Relaxed point defects in Cs2Bi2O5 (P1)

Each is one defect in a periodic cell, named by the atoms that it adds and removes. Nearby atoms may have rearranged, and its site needn't be the most stable one. Unless it was free, the lattice is the bulk crystal's, which may come from another functional.

O in place of one Cs atom (Bi12Cs11O31, charge -3), loosely relaxed in r2SCAN:
54
Lattice="5.4105 7.273 6.2772 9.3648 -1.3147 -6.2205 3.4006 9.8897 -5.8771" pbc="T T T"
O 11.555 7.703 -9.345
Bi 9.632 6.671 -8.368
Bi 12.547 8.277 -7.647
O 9.478 4.486 -7.043
O 7.824 6.863 -7.027
O 12.418 10.128 -6.875
O 10.701 7.555 -6.759
O 13.746 13.268 -6.71
Cs 6.403 4.307 -6.054
O 16.253 14.958 -5.951
Cs 9.134 10.105 -5.911
Cs 4.244 10.06 -5.568
Cs 6.797 0.164 -4.803
Cs 9.417 6.225 -4.444
Cs 12.324 12.053 -4.396
O 10.983 3.561 -3.452
O 4.995 3.807 -3.48
O 10.924 14.75 -3.544
O 13.981 9.622 -3.427
O 7.883 8.839 -3.273
O 10.583 10.083 -3.079
O 7.943 4.227 -3.049
O 13.8 15.524 -2.991
O 2.05 4.469 -2.91
Bi 3.217 2.648 -2.524
O 11.586 6.241 -2.478
O 4.994 9.883 -2.541
Bi 9.294 2.567 -2.446
Bi 12.05 8.417 -2.423
Bi 8.915 13.707 -2.347
Bi 6.057 8.012 -2.098
Bi 11.965 15.324 -1.892
O 2.971 0.113 -1.806
Bi 6.222 3.99 -1.827
Bi 12.164 4.307 -1.826
Bi 9.009 9.671 -1.738
Bi 15.053 9.983 -1.719
O 7.2 13.656 -1.069
O 1.569 2.621 -0.989
O 7.406 2.566 -0.965
O 4.498 3.064 -0.896
O 6.169 5.795 -0.908
O 8.904 11.471 -0.857
O 10.473 8.541 -0.801
O 13.373 9.032 -0.783
O 10.264 14.478 -0.835
O 7.388 8.724 -0.602
O 4.37 8.167 -0.507
Cs 9.103 5.923 -0.072
Cs 6.015 11.419 0.157
Cs 3.121 5.48 0.319
Cs 8.516 13.847 1.556
Cs 6 7.743 1.95
O 4.539 5.666 3.071

O in place of one Cs atom (Bi12Cs11O31, charge -2, atomic moments summing to 0.8 μB), loosely relaxed in r2SCAN:
54
Lattice="5.4105 7.273 6.2772 9.3648 -1.3147 -6.2205 3.4006 9.8897 -5.8771" pbc="T T T"
O 11.51 7.813 -9.452
Bi 9.587 6.766 -8.492
Bi 12.532 8.293 -7.723
O 9.435 4.466 -7.532
O 7.84 6.812 -7.038
O 10.677 7.571 -6.865
O 12.423 10.117 -6.865
Cs 9.184 10.122 -5.86
Cs 4.065 10.184 -5.538
Cs 9.277 6.253 -4.548
Cs 6.669 0.54 -4.413
Cs 3.311 6.358 -4.391
Cs 12.351 11.779 -4.299
O 11.067 3.514 -3.458
O 4.933 3.777 -3.518
O 7.895 4.007 -3.251
O 7.99 8.833 -3.314
O 10.894 14.566 -3.281
O 11.726 6.29 -3.201
O 13.818 8.938 -3.243
O 10.864 9.616 -2.882
O 13.72 15.702 -2.884
O 4.993 9.952 -2.571
Bi 3.249 2.464 -2.526
Bi 9.352 2.623 -2.345
Bi 6.066 8.059 -2.217
Bi 8.933 13.821 -2.097
Bi 12.164 4.524 -1.966
Bi 6.236 3.961 -1.908
Bi 12.151 7.998 -1.929
Bi 15.044 9.802 -1.793
Bi 9.099 9.503 -1.703
Bi 11.945 15.36 -1.715
O 2.957 0.136 -1.587
O 6.148 5.821 -1.127
O 8.969 11.407 -1.038
O 1.758 2.75 -0.916
O 4.613 2.962 -0.949
O 10.398 3.745 -0.873
O 7.559 2.783 -0.845
O 4.297 8.055 -0.742
O 7.339 8.726 -0.66
O 7.287 14.159 -0.651
O 12.561 6.128 -0.643
O 10.365 8.307 -0.551
O 10.269 14.591 -0.586
O 13.529 9.031 -0.498
Cs 6.104 11.514 0.009
Cs 11.864 11.534 0.142
Cs 8.849 5.885 0.23
Cs 3.126 5.433 0.283
Cs 5.807 7.868 1.79
O 7.24 11.315 2.986
O 4.586 5.721 3.076
